Relaxed structures: TiPd2Al

In TiPd2Al, one Ti atom in 8 was replaced by Sc, Mo or Hf. All runs used one cell of 32 atoms, in which the atoms and the lattice relaxed.

TiPd2Al (Fm-3m), relaxed in BEEF-vdW (VASP):
{"group": "Fm-3m", "cell": {"a": 6.277}, "sites": [["Al", "4b", 0, 0, 0.5], ["Pd", "8c", 0.25, 0.25, 0.25], ["Ti", "4a", 0, 0, 0]]}

TiPd2Al (Fm-3m), relaxed in r2SCAN+D3(BJ)-ATM+SOC (our DFT code):
{"group": "Fm-3m", "cell": {"a": 6.193}, "sites": [["Al", "4b", 0, 0, 0.5], ["Pd", "8c", 0.25, 0.25, 0.25], ["Ti", "4a", 0, 0, 0]]}

TiPd2Al (Fm-3m), relaxed in HSE03 (our DFT code):
{"group": "Fm-3m", "cell": {"a": 6.21}, "sites": [["Al", "4b", 0, 0, 0.5], ["Pd", "8c", 0.25, 0.25, 0.25], ["Ti", "4a", 0, 0, 0]]}

Sc substituting for Ti in TiPd2Al (Fm-3m), 1 in 8, relaxed in r2SCAN (our DFT code):
{"group": "Fm-3m", "cell": {"a": 12.455}, "sites": [["Al", "8c", 0.25, 0.25, 0.25], ["Al", "24e", 0, 0, 0.2511], ["Pd", "32f", 0.125, 0.125, 0.375], ["Pd", "32f", 0.1287, 0.1287, 0.1287], ["Sc", "4a", 0, 0, 0], ["Ti", "4b", 0, 0, 0.5], ["Ti", "24d", 0, 0.25, 0.25]]}

Sc substituting for Ti in TiPd2Al (Fm-3m), 1 in 8, relaxed in PBEsol (our DFT code):
{"group": "Fm-3m", "cell": {"a": 12.391}, "sites": [["Al", "8c", 0.25, 0.25, 0.25], ["Al", "24e", 0, 0, 0.2509], ["Pd", "32f", 0.125, 0.125, 0.375], ["Pd", "32f", 0.1285, 0.1285, 0.1285], ["Sc", "4a", 0, 0, 0], ["Ti", "4b", 0, 0, 0.5], ["Ti", "24d", 0, 0.25, 0.25]]}

Sc substituting for Ti in TiPd2Al (Fm-3m), 1 in 8, relaxed in BEEF-vdW (VASP):
{"group": "Fm-3m", "cell": {"a": 12.589}, "sites": [["Al", "8c", 0.25, 0.25, 0.25], ["Al", "24e", 0, 0, 0.2513], ["Pd", "32f", 0.125, 0.125, 0.375], ["Pd", "32f", 0.1282, 0.1282, 0.1282], ["Sc", "4a", 0, 0, 0], ["Ti", "4b", 0, 0, 0.5], ["Ti", "24d", 0, 0.25, 0.25]]}

Sc substituting for Ti in TiPd2Al (Fm-3m), 1 in 8, relaxed in r2SCAN+D3(BJ)-ATM+SOC (our DFT code):
{"group": "Fm-3m", "cell": {"a": 12.418}, "sites": [["Al", "8c", 0.25, 0.25, 0.25], ["Al", "24e", 0, 0, 0.251], ["Pd", "32f", 0.125, 0.125, 0.375], ["Pd", "32f", 0.1286, 0.1286, 0.1286], ["Sc", "4a", 0, 0, 0], ["Ti", "4b", 0, 0, 0.5], ["Ti", "24d", 0, 0.25, 0.25]]}

Sc substituting for Ti in TiPd2Al (Fm-3m), 1 in 8, relaxed in HSE03 (our DFT code):
{"group": "Fm-3m", "cell": {"a": 12.458}, "sites": [["Al", "8c", 0.25, 0.25, 0.25], ["Al", "24e", 0, 0, 0.2515], ["Pd", "32f", 0.1252, 0.1252, 0.3748], ["Pd", "32f", 0.129, 0.129, 0.129], ["Sc", "4a", 0, 0, 0], ["Ti", "4b", 0, 0, 0.5], ["Ti", "24d", 0, 0.25, 0.25]]}

Sc substituting for Ti in TiPd2Al (Fm-3m), 1 in 8, relaxed in HSE06 (our DFT code):
{"group": "Fm-3m", "cell": {"a": 12.45}, "sites": [["Al", "8c", 0.25, 0.25, 0.25], ["Al", "24e", 0, 0, 0.2516], ["Pd", "32f", 0.1253, 0.1253, 0.3747], ["Pd", "32f", 0.129, 0.129, 0.129], ["Sc", "4a", 0, 0, 0], ["Ti", "4b", 0, 0, 0.5], ["Ti", "24d", 0, 0.25, 0.25]]}

Mo substituting for Ti in TiPd2Al (Fm-3m), 1 in 8, relaxed in r2SCAN (our DFT code):
{"group": "Fm-3m", "cell": {"a": 12.422}, "sites": [["Al", "8c", 0.25, 0.25, 0.25], ["Al", "24e", 0, 0, 0.244], ["Mo", "4a", 0, 0, 0], ["Pd", "32f", 0.1226, 0.1226, 0.3774], ["Pd", "32f", 0.1283, 0.1283, 0.1283], ["Ti", "4b", 0, 0, 0.5], ["Ti", "24d", 0, 0.25, 0.25]]}

Mo substituting for Ti in TiPd2Al (Fm-3m), 1 in 8, relaxed in PBEsol (our DFT code):
{"group": "Fm-3m", "cell": {"a": 12.36}, "sites": [["Al", "8c", 0.25, 0.25, 0.25], ["Al", "24e", 0, 0, 0.2445], ["Mo", "4a", 0, 0, 0], ["Pd", "32f", 0.1228, 0.1228, 0.3772], ["Pd", "32f", 0.128, 0.128, 0.128], ["Ti", "4b", 0, 0, 0.5], ["Ti", "24d", 0, 0.25, 0.25]]}

Mo substituting for Ti in TiPd2Al (Fm-3m), 1 in 8, relaxed in BEEF-vdW (VASP):
{"group": "Fm-3m", "cell": {"a": 12.557}, "sites": [["Al", "8c", 0.25, 0.25, 0.25], ["Al", "24e", 0, 0, 0.2442], ["Mo", "4a", 0, 0, 0], ["Pd", "32f", 0.123, 0.123, 0.377], ["Pd", "32f", 0.128, 0.128, 0.128], ["Ti", "4b", 0, 0, 0.5], ["Ti", "24d", 0, 0.25, 0.25]]}

Mo substituting for Ti in TiPd2Al (Fm-3m), 1 in 8, relaxed in r2SCAN+D3(BJ)-ATM+SOC (our DFT code):
{"group": "Fm-3m", "cell": {"a": 12.387}, "sites": [["Al", "8c", 0.25, 0.25, 0.25], ["Al", "24e", 0, 0, 0.2441], ["Mo", "4a", 0, 0, 0], ["Pd", "32f", 0.1227, 0.1227, 0.3773], ["Pd", "32f", 0.1283, 0.1283, 0.1283], ["Ti", "4b", 0, 0, 0.5], ["Ti", "24d", 0, 0.25, 0.25]]}

Mo substituting for Ti in TiPd2Al (Fm-3m), 1 in 8, relaxed in HSE03 (our DFT code):
{"group": "Fm-3m", "cell": {"a": 12.42}, "sites": [["Al", "8c", 0.25, 0.25, 0.25], ["Al", "24e", 0, 0, 0.2425], ["Mo", "4a", 0, 0, 0], ["Pd", "32f", 0.1223, 0.1223, 0.3777], ["Pd", "32f", 0.1288, 0.1288, 0.1288], ["Ti", "4b", 0, 0, 0.5], ["Ti", "24d", 0, 0.25, 0.25]]}

Mo substituting for Ti in TiPd2Al (Fm-3m), 1 in 8, relaxed in HSE06 (our DFT code):
{"group": "Fm-3m", "cell": {"a": 12.411}, "sites": [["Al", "8c", 0.25, 0.25, 0.25], ["Al", "24e", 0, 0, 0.2424], ["Mo", "4a", 0, 0, 0], ["Pd", "32f", 0.1223, 0.1223, 0.3777], ["Pd", "32f", 0.1288, 0.1288, 0.1288], ["Ti", "4b", 0, 0, 0.5], ["Ti", "24d", 0, 0.25, 0.25]]}

Hf substituting for Ti in TiPd2Al (Fm-3m), 1 in 8, relaxed in r2SCAN (our DFT code):
{"group": "Fm-3m", "cell": {"a": 12.467}, "sites": [["Al", "8c", 0.25, 0.25, 0.25], ["Al", "24e", 0, 0, 0.2519], ["Hf", "4a", 0, 0, 0], ["Pd", "32f", 0.1253, 0.1253, 0.3747], ["Pd", "32f", 0.1276, 0.1276, 0.1276], ["Ti", "4b", 0, 0, 0.5], ["Ti", "24d", 0, 0.25, 0.25]]}

Hf substituting for Ti in TiPd2Al (Fm-3m), 1 in 8, relaxed in PBEsol (our DFT code):
{"group": "Fm-3m", "cell": {"a": 12.405}, "sites": [["Al", "8c", 0.25, 0.25, 0.25], ["Al", "24e", 0, 0, 0.252], ["Hf", "4a", 0, 0, 0], ["Pd", "32f", 0.1253, 0.1253, 0.3747], ["Pd", "32f", 0.1275, 0.1275, 0.1275], ["Ti", "4b", 0, 0, 0.5], ["Ti", "24d", 0, 0.25, 0.25]]}

Hf substituting for Ti in TiPd2Al (Fm-3m), 1 in 8, relaxed in BEEF-vdW (VASP):
{"group": "Fm-3m", "cell": {"a": 12.599}, "sites": [["Al", "8c", 0.25, 0.25, 0.25], ["Al", "24e", 0, 0, 0.2519], ["Hf", "4a", 0, 0, 0], ["Pd", "32f", 0.1252, 0.1252, 0.3748], ["Pd", "32f", 0.1273, 0.1273, 0.1273], ["Ti", "4b", 0, 0, 0.5], ["Ti", "24d", 0, 0.25, 0.25]]}

Hf substituting for Ti in TiPd2Al (Fm-3m), 1 in 8, relaxed in r2SCAN+D3(BJ)-ATM+SOC (our DFT code):
{"group": "Fm-3m", "cell": {"a": 12.43}, "sites": [["Al", "8c", 0.25, 0.25, 0.25], ["Al", "24e", 0, 0, 0.2519], ["Hf", "4a", 0, 0, 0], ["Pd", "32f", 0.1252, 0.1252, 0.3748], ["Pd", "32f", 0.1276, 0.1276, 0.1276], ["Ti", "4b", 0, 0, 0.5], ["Ti", "24d", 0, 0.25, 0.25]]}

Hf substituting for Ti in TiPd2Al (Fm-3m), 1 in 8, relaxed in HSE03 (our DFT code):
{"group": "Fm-3m", "cell": {"a": 12.47}, "sites": [["Al", "8c", 0.25, 0.25, 0.25], ["Al", "24e", 0, 0, 0.2522], ["Hf", "4a", 0, 0, 0], ["Pd", "32f", 0.1253, 0.1253, 0.3747], ["Pd", "32f", 0.128, 0.128, 0.128], ["Ti", "4b", 0, 0, 0.5], ["Ti", "24d", 0, 0.25, 0.25]]}

Hf substituting for Ti in TiPd2Al (Fm-3m), 1 in 8, relaxed in HSE06 (our DFT code):
{"group": "Fm-3m", "cell": {"a": 12.461}, "sites": [["Al", "8c", 0.25, 0.25, 0.25], ["Al", "24e", 0, 0, 0.2522], ["Hf", "4a", 0, 0, 0], ["Pd", "32f", 0.1254, 0.1254, 0.3746], ["Pd", "32f", 0.128, 0.128, 0.128], ["Ti", "4b", 0, 0, 0.5], ["Ti", "24d", 0, 0.25, 0.25]]}
